Relaxed structures: Fm-3m Cu(110) on C2/m NbTe2(20-1)

8 cells of Cu(110) on 2 of NbTe2(20-1), with [001] along [010]; the film is strained by +3.0% and −3.6% in the plane and −0.4% along its normal. The learned potential PET-MAD placed the film on the substrate, for up to three pairs of terminations. DFT then relaxed up to 6 Å on each side of the interface, with the rest of the substrate held and the rest of the film rigid, and the same atoms of each slab alone.

The interface (80 Cu, 12 Nb and 24 Te atoms), relaxed in r2SCAN+rVV10:
116
Lattice="3.6783 0 0 0 19.4712 0 0 0 38.4" pbc="T T F"
Te 1.834 5.496 7.325
Te 0 8.593 7.288
Te 3.673 15.231 7.325
Te 1.839 18.329 7.288
Te 3.675 2.143 7.813
Te 1.835 11.879 7.813
Nb 1.841 9.268 9.204
Nb 0.002 19.003 9.204
Nb 1.836 3.723 9.324
Nb 3.672 6.5 9.252
Nb 3.675 13.459 9.324
Nb 1.833 16.235 9.252
Te 1.835 1.115 10.679
Te 3.674 10.85 10.679
Te 3.676 4.408 11.227
Te 1.836 7.465 11.17
Te 1.837 14.144 11.227
Te 3.675 17.201 11.17
Te 3.649 2.015 13.963
Te 3.677 8.706 14.007
Te 1.859 11.753 13.965
Te 1.832 18.437 14.009
Te 1.821 5.303 14.491
Te 0.01 15.038 14.496
Nb 1.808 2.712 15.862
Nb 1.839 9.66 15.941
Nb 0.021 12.445 15.865
Nb 3.67 19.393 15.94
Nb 3.666 6.885 15.962
Nb 1.843 16.62 15.968
Te 3.618 4.3 17.422
Te 1.888 14.033 17.422
Te 1.84 0.927 17.868
Te 1.834 7.547 17.87
Te 3.668 10.663 17.875
Te 3.675 17.286 17.878
Cu 2.814 4.388 19.942
Cu 2.638 14.123 19.949
Cu 2.72 9.266 20.035
Cu 2.728 19.004 20.043
Cu 2.74 1.965 20.103
Cu 2.731 6.828 20.143
Cu 2.708 11.7 20.096
Cu 2.716 16.565 20.133
Cu 0.912 3.184 21.222
Cu 0.913 5.599 21.231
Cu 0.859 12.919 21.224
Cu 0.856 15.336 21.23
Cu 0.89 0.748 21.271
Cu 0.884 8.054 21.275
Cu 0.88 10.483 21.263
Cu 0.886 17.79 21.272
Cu 2.733 4.395 22.447
Cu 2.715 14.131 22.45
Cu 2.743 1.965 22.528
Cu 2.747 6.823 22.544
Cu 2.719 9.263 22.503
Cu 2.704 11.7 22.524
Cu 2.7 16.559 22.539
Cu 2.728 18.998 22.507
Cu 0.897 0.745 23.783
Cu 0.893 3.182 23.758
Cu 0.896 5.602 23.767
Cu 0.894 8.042 23.787
Cu 0.871 10.48 23.779
Cu 0.875 12.917 23.758
Cu 0.873 15.338 23.766
Cu 0.874 17.777 23.786
Cu 2.728 1.958 25.019
Cu 2.731 4.39 24.991
Cu 2.728 6.823 25.025
Cu 2.722 9.26 25.012
Cu 2.719 11.694 25.018
Cu 2.716 14.126 24.992
Cu 2.719 16.558 25.023
Cu 2.724 18.994 25.013
Cu 0.884 0.739 26.286
Cu 0.884 3.172 26.286
Cu 0.884 5.606 26.286
Cu 0.884 8.04 26.286
Cu 0.884 10.474 26.286
Cu 0.884 12.908 26.286
Cu 0.884 15.342 26.286
Cu 0.884 17.776 26.286
Cu 2.723 1.956 27.52
Cu 2.723 4.39 27.52
Cu 2.723 6.824 27.52
Cu 2.723 9.258 27.52
Cu 2.723 11.691 27.52
Cu 2.723 14.125 27.52
Cu 2.723 16.559 27.52
Cu 2.723 18.993 27.52
Cu 0.883 0.74 28.745
Cu 0.883 3.174 28.745
Cu 0.883 5.608 28.745
Cu 0.883 8.041 28.745
Cu 0.883 10.475 28.745
Cu 0.883 12.909 28.745
Cu 0.883 15.343 28.745
Cu 0.883 17.777 28.745
Cu 2.721 1.953 30.045
Cu 2.721 4.386 30.045
Cu 2.721 6.82 30.045
Cu 2.721 9.254 30.045
Cu 2.721 11.688 30.045
Cu 2.721 14.122 30.045
Cu 2.721 16.556 30.045
Cu 2.721 18.99 30.045
Cu 0.881 0.734 31.162
Cu 0.881 3.167 31.162
Cu 0.881 5.601 31.162
Cu 0.881 8.035 31.162
Cu 0.881 10.469 31.162
Cu 0.881 12.903 31.162
Cu 0.881 15.337 31.162
Cu 0.881 17.771 31.162

The slab of C2/m NbTe2(20-1) alone (12 Nb and 24 Te atoms), relaxed in r2SCAN+rVV10:
36
Lattice="3.6783 0 0 0 19.4712 0 0 0 24" pbc="T T F"
Te 1.834 5.496 6.735
Te 0 8.593 6.698
Te 3.673 15.231 6.735
Te 1.839 18.329 6.698
Te 3.675 2.143 7.223
Te 1.835 11.879 7.223
Nb 1.841 9.268 8.614
Nb 0.002 19.003 8.614
Nb 1.836 3.723 8.734
Nb 3.672 6.5 8.661
Nb 3.675 13.459 8.734
Nb 1.833 16.235 8.661
Te 1.835 1.115 10.089
Te 3.674 10.85 10.089
Te 3.676 4.408 10.637
Te 1.836 7.465 10.58
Te 1.837 14.144 10.637
Te 3.675 17.201 10.58
Te 3.676 1.985 13.343
Te 1.836 11.721 13.343
Te 3.675 8.652 13.425
Te 1.836 18.388 13.425
Te 1.836 5.315 13.898
Te 3.675 15.051 13.898
Nb 1.837 2.732 15.242
Nb 3.675 12.467 15.242
Nb 1.836 9.656 15.325
Nb 3.675 19.392 15.324
Nb 3.675 6.85 15.405
Nb 1.836 16.585 15.405
Te 3.676 4.259 16.795
Te 1.836 13.995 16.795
Te 1.837 0.948 17.254
Te 1.836 7.589 17.33
Te 3.675 10.684 17.254
Te 3.675 17.324 17.33

The strained slab of Fm-3m Cu(110) alone (80 Cu atoms), relaxed in r2SCAN+rVV10:
80
Lattice="3.6783 0 0 0 19.4712 0 0 0 24" pbc="T T F"
Cu 2.721 1.941 6.428
Cu 2.721 4.375 6.428
Cu 2.721 6.809 6.428
Cu 2.721 9.242 6.428
Cu 2.721 11.676 6.428
Cu 2.721 14.11 6.428
Cu 2.721 16.544 6.428
Cu 2.721 18.978 6.428
Cu 0.882 0.724 7.54
Cu 0.882 3.158 7.54
Cu 0.882 5.592 7.54
Cu 0.882 8.026 7.54
Cu 0.882 10.46 7.54
Cu 0.882 12.894 7.54
Cu 0.882 15.328 7.54
Cu 0.882 17.762 7.54
Cu 2.722 1.942 8.861
Cu 2.722 4.376 8.861
Cu 2.722 6.81 8.861
Cu 2.722 9.244 8.861
Cu 2.722 11.678 8.861
Cu 2.722 14.111 8.861
Cu 2.722 16.545 8.861
Cu 2.722 18.979 8.861
Cu 0.883 0.725 10.095
Cu 0.883 3.159 10.095
Cu 0.883 5.593 10.095
Cu 0.883 8.027 10.095
Cu 0.883 10.461 10.095
Cu 0.883 12.895 10.095
Cu 0.883 15.329 10.095
Cu 0.883 17.763 10.095
Cu 2.722 1.942 11.355
Cu 2.722 4.376 11.355
Cu 2.722 6.81 11.355
Cu 2.722 9.244 11.355
Cu 2.722 11.678 11.355
Cu 2.722 14.112 11.355
Cu 2.722 16.546 11.355
Cu 2.722 18.98 11.355
Cu 0.883 0.725 12.62
Cu 0.883 3.159 12.62
Cu 0.883 5.593 12.62
Cu 0.883 8.027 12.62
Cu 0.883 10.461 12.62
Cu 0.883 12.895 12.62
Cu 0.883 15.329 12.62
Cu 0.883 17.763 12.62
Cu 2.722 1.943 13.854
Cu 2.722 4.377 13.854
Cu 2.722 6.81 13.854
Cu 2.722 9.244 13.854
Cu 2.722 11.678 13.854
Cu 2.722 14.112 13.854
Cu 2.722 16.546 13.854
Cu 2.722 18.98 13.854
Cu 0.882 0.727 15.079
Cu 0.882 3.16 15.079
Cu 0.882 5.594 15.079
Cu 0.882 8.028 15.079
Cu 0.882 10.462 15.079
Cu 0.882 12.896 15.079
Cu 0.882 15.33 15.079
Cu 0.882 17.764 15.079
Cu 2.72 1.939 16.379
Cu 2.72 4.373 16.379
Cu 2.72 6.807 16.379
Cu 2.72 9.241 16.379
Cu 2.72 11.675 16.379
Cu 2.72 14.109 16.379
Cu 2.72 16.543 16.379
Cu 2.72 18.977 16.379
Cu 0.88 0.72 17.497
Cu 0.88 3.154 17.497
Cu 0.88 5.588 17.497
Cu 0.88 8.022 17.497
Cu 0.88 10.456 17.497
Cu 0.88 12.89 17.497
Cu 0.88 15.324 17.497
Cu 0.88 17.758 17.497
